Relaxed structures: Pa-3 PdSb2(100) on Pnma SrH2(001)

3 cells of PdSb2(100) on 5 of SrH2(001), with [010] along [100]; the film is strained by −1.7% and −2.7% in the plane and +2.1% along its normal. The learned potential PET-MAD placed the film on the substrate, for up to three pairs of terminations. DFT then relaxed up to 6 Å on each side of the interface, with the rest of the substrate held and the rest of the film rigid, and the same atoms of each slab alone.

The interface (100 H, 24 Pd, 48 Sb and 50 Sr atoms), relaxed in r2SCAN+rVV10:
222
Lattice="0 6.319 0 -19.1566 0 0 0 0 43.2" pbc="T T F"
H -18.191 6.107 6.611
H -14.36 6.107 6.611
H -10.528 6.107 6.611
H -6.697 6.107 6.611
H -2.866 6.107 6.611
Sr -16.281 4.748 7.005
Sr -12.449 4.748 7.005
Sr -8.618 4.748 7.005
Sr -4.787 4.748 7.005
Sr -0.955 4.748 7.005
H -16.283 2.343 7.061
H -12.452 2.343 7.061
H -8.62 2.343 7.061
H -4.789 2.343 7.061
H -0.958 2.343 7.061
H -18.199 4.014 8.245
H -14.368 4.014 8.245
H -10.537 4.014 8.245
H -6.705 4.014 8.245
H -2.874 4.014 8.245
Sr -18.198 1.609 8.399
Sr -14.366 1.609 8.399
Sr -10.535 1.609 8.399
Sr -6.704 1.609 8.399
Sr -2.872 1.609 8.399
H -16.286 6.146 9.026
H -12.455 6.146 9.026
H -8.623 6.146 9.026
H -4.792 6.146 9.026
H -0.961 6.146 9.026
H -16.285 3.001 10.029
H -12.454 3.001 10.029
H -8.622 3.001 10.029
H -4.791 3.001 10.029
H -0.96 3.001 10.029
Sr -18.198 4.798 10.501
Sr -14.367 4.798 10.501
Sr -10.536 4.798 10.501
Sr -6.704 4.798 10.501
Sr -2.873 4.798 10.501
H -18.199 0.925 10.774
H -14.367 0.925 10.774
H -10.536 0.925 10.774
H -6.705 0.925 10.774
H -2.873 0.925 10.774
H -16.283 5.398 11.799
H -12.452 5.398 11.799
H -8.62 5.398 11.799
H -4.789 5.398 11.799
H -0.958 5.398 11.799
Sr -16.283 1.513 12.101
Sr -12.452 1.513 12.101
Sr -8.62 1.513 12.101
Sr -4.789 1.513 12.101
Sr -0.958 1.513 12.101
H -18.199 3.328 12.579
H -14.367 3.328 12.579
H -10.536 3.328 12.579
H -6.705 3.328 12.579
H -2.873 3.328 12.579
H -18.199 0.169 13.626
H -14.367 0.169 13.626
H -10.536 0.169 13.626
H -6.705 0.169 13.626
H -2.873 0.169 13.626
Sr -16.283 4.673 14.104
Sr -12.452 4.673 14.104
Sr -8.62 4.673 14.104
Sr -4.789 4.673 14.104
Sr -0.958 4.673 14.104
H -16.283 2.239 14.406
H -12.452 2.239 14.406
H -8.62 2.239 14.406
H -4.789 2.239 14.406
H -0.958 2.239 14.406
H -18.199 4.08 15.442
H -14.367 4.08 15.442
H -10.536 4.08 15.442
H -6.705 4.08 15.442
H -2.873 4.08 15.442
Sr -18.199 1.646 15.744
Sr -14.367 1.646 15.744
Sr -10.536 1.646 15.744
Sr -6.705 1.646 15.744
Sr -2.873 1.646 15.744
H -16.283 6.15 16.222
H -12.452 6.15 16.222
H -8.62 6.15 16.222
H -4.789 6.15 16.222
H -0.958 6.15 16.222
H -16.283 2.991 17.269
H -12.452 2.991 17.269
H -8.62 2.991 17.269
H -4.789 2.991 17.269
H -0.958 2.991 17.269
Sr -18.199 4.806 17.747
Sr -14.367 4.806 17.747
Sr -10.536 4.806 17.747
Sr -6.705 4.806 17.747
Sr -2.873 4.806 17.747
H -18.199 0.921 18.049
H -14.367 0.921 18.049
H -10.536 0.921 18.049
H -6.705 0.921 18.049
H -2.873 0.921 18.049
H -12.469 5.412 19.041
H -4.774 5.41 19.046
H -16.295 5.39 19.108
H -8.641 5.386 19.09
H -0.925 5.41 19.061
Sr -16.287 1.514 19.383
Sr -12.44 1.493 19.372
Sr -8.607 1.522 19.399
Sr -4.789 1.506 19.426
Sr -0.972 1.506 19.404
H -14.351 3.285 19.824
H -10.614 3.317 19.812
H -6.652 3.311 19.817
H -18.239 3.312 19.882
H -2.802 3.375 19.851
H -6.723 0.24 20.735
H -2.735 0.122 20.797
H -14.429 0.198 20.918
H -10.626 0.163 20.897
H -18.225 0.231 20.996
Sr -12.437 4.608 21.273
Sr -0.945 4.641 21.303
Sr -4.809 4.664 21.31
Sr -16.276 4.691 21.427
Sr -8.633 4.717 21.437
H -16.321 2.24 21.697
H -12.408 2.161 21.734
H -8.643 2.333 21.685
H -1.088 2.235 21.828
H -4.573 2.349 21.766
H -14.313 4.048 22.468
H -6.675 4.021 22.566
H -18.233 4.167 22.606
H -4.898 0.152 22.692
H -10.636 4.013 22.714
Sr -10.462 1.556 23.037
Sr -14.375 1.743 22.954
Sr -6.665 1.659 22.962
H -2.792 4.929 22.957
H -8.539 0.154 23.053
Sr -2.9 1.117 23.102
Sr -18.216 1.881 23.097
H -12.827 6.117 23.38
H -0.572 6.142 23.438
H -16.297 0.486 24.059
Sb -3.06 3.957 24.659
Sb -15.848 3.852 24.941
Sb -19.024 5.342 24.944
Sb -6.084 5.14 25.009
Sb -12.493 5.352 25.023
Sb -9.251 3.993 25.09
Pd -16.674 6.287 25.627
Pd -0.776 3.076 25.715
Pd -13.504 3.088 25.858
Pd -3.852 6.108 25.98
Pd -10.252 6.244 25.954
Pd -7.039 2.961 26.069
Sb -14.284 0.683 26.532
Sb -1.472 0.719 26.548
Sb -7.831 0.55 26.597
Sb -4.632 2.191 26.617
Sb -17.528 2.334 26.588
Sb -11.088 2.332 26.583
Sb -17.586 5.487 28.135
Sb -1.705 3.844 28.193
Sb -8.138 3.793 28.305
Sb -14.472 3.861 28.259
Sb -11.292 5.429 28.316
Sb -4.917 5.426 28.292
Pd -0.832 6.242 29.046
Pd -10.488 3.029 29.137
Pd -4.054 3.023 29.106
Pd -16.854 3.076 29.078
Pd -7.287 6.185 29.117
Pd -13.667 6.254 29.094
Sb -16.062 0.691 29.94
Sb -0.097 2.333 29.944
Sb -3.236 0.644 29.956
Sb -9.661 0.656 29.973
Sb -12.878 2.316 29.968
Sb -6.458 2.257 29.957
Sb -16.038 3.833 31.519
Sb -9.652 3.833 31.519
Sb -3.267 3.833 31.519
Sb -12.848 5.444 31.515
Sb -6.463 5.444 31.515
Sb -0.077 5.444 31.515
Pd -13.649 3.062 32.389
Pd -7.264 3.062 32.389
Pd -0.878 3.062 32.389
Pd -16.846 6.214 32.387
Pd -10.46 6.214 32.387
Pd -4.074 6.214 32.387
Sb -14.474 0.684 33.244
Sb -8.088 0.684 33.244
Sb -1.703 0.684 33.244
Sb -17.663 2.271 33.242
Sb -11.278 2.271 33.242
Sb -4.892 2.271 33.242
Sb -17.415 5.486 34.945
Sb -11.029 5.486 34.945
Sb -4.644 5.486 34.945
Sb -14.219 3.781 34.95
Sb -7.833 3.781 34.95
Sb -1.448 3.781 34.95
Pd -16.658 3.026 35.52
Pd -10.272 3.026 35.52
Pd -3.887 3.026 35.52
Pd -13.468 6.242 35.519
Pd -7.082 6.242 35.519
Pd -0.697 6.242 35.519
Sb -15.719 0.797 36.587
Sb -9.334 0.797 36.587
Sb -2.948 0.797 36.587
Sb -18.909 2.149 36.59
Sb -12.524 2.149 36.59
Sb -6.138 2.149 36.59

The strained slab of Pa-3 PdSb2(100) alone (24 Pd and 48 Sb atoms), relaxed in r2SCAN+rVV10:
72
Lattice="0 6.319 0 -19.1566 0 0 0 0 25.6" pbc="T T F"
Sb -15.555 3.963 7.045
Sb -9.169 3.963 7.045
Sb -2.784 3.963 7.045
Sb -18.748 5.309 7.044
Sb -12.362 5.309 7.044
Sb -5.976 5.309 7.044
Pd -13.321 3.077 8.075
Pd -6.936 3.077 8.075
Pd -0.55 3.077 8.075
Pd -16.514 6.195 8.075
Pd -10.128 6.195 8.075
Pd -3.743 6.195 8.075
Sb -14.082 0.628 8.626
Sb -7.697 0.628 8.626
Sb -1.311 0.628 8.626
Sb -17.275 2.325 8.627
Sb -10.889 2.325 8.627
Sb -4.504 2.325 8.627
Sb -14.476 3.832 10.303
Sb -8.091 3.832 10.303
Sb -1.705 3.832 10.303
Sb -17.669 5.439 10.303
Sb -11.284 5.439 10.303
Sb -4.898 5.439 10.303
Pd -16.826 3.05 11.164
Pd -10.44 3.05 11.164
Pd -4.054 3.05 11.164
Pd -13.634 6.223 11.162
Pd -7.248 6.223 11.162
Pd -0.863 6.223 11.162
Sb -16.034 0.663 12.012
Sb -9.648 0.663 12.012
Sb -3.263 0.663 12.012
Sb -12.84 2.29 12.013
Sb -6.454 2.29 12.013
Sb -0.069 2.29 12.013
Sb -16.004 3.83 13.588
Sb -9.618 3.83 13.588
Sb -3.233 3.83 13.588
Sb -12.814 5.441 13.584
Sb -6.428 5.441 13.584
Sb -0.043 5.441 13.584
Pd -13.615 3.06 14.458
Pd -7.229 3.06 14.458
Pd -0.844 3.06 14.458
Pd -16.811 6.211 14.456
Pd -10.425 6.211 14.456
Pd -4.04 6.211 14.456
Sb -14.44 0.682 15.313
Sb -8.054 0.682 15.313
Sb -1.668 0.682 15.313
Sb -17.629 2.269 15.31
Sb -11.243 2.269 15.31
Sb -4.858 2.269 15.31
Sb -14.184 3.779 17.019
Sb -7.799 3.779 17.019
Sb -1.413 3.779 17.019
Sb -17.381 5.483 17.014
Sb -10.995 5.483 17.014
Sb -4.609 5.483 17.014
Pd -16.623 3.023 17.589
Pd -10.238 3.023 17.589
Pd -3.852 3.023 17.589
Pd -13.433 6.24 17.588
Pd -7.048 6.24 17.588
Pd -0.662 6.24 17.588
Sb -15.685 0.794 18.656
Sb -9.299 0.794 18.656
Sb -2.914 0.794 18.656
Sb -18.875 2.147 18.659
Sb -12.489 2.147 18.659
Sb -6.104 2.147 18.659
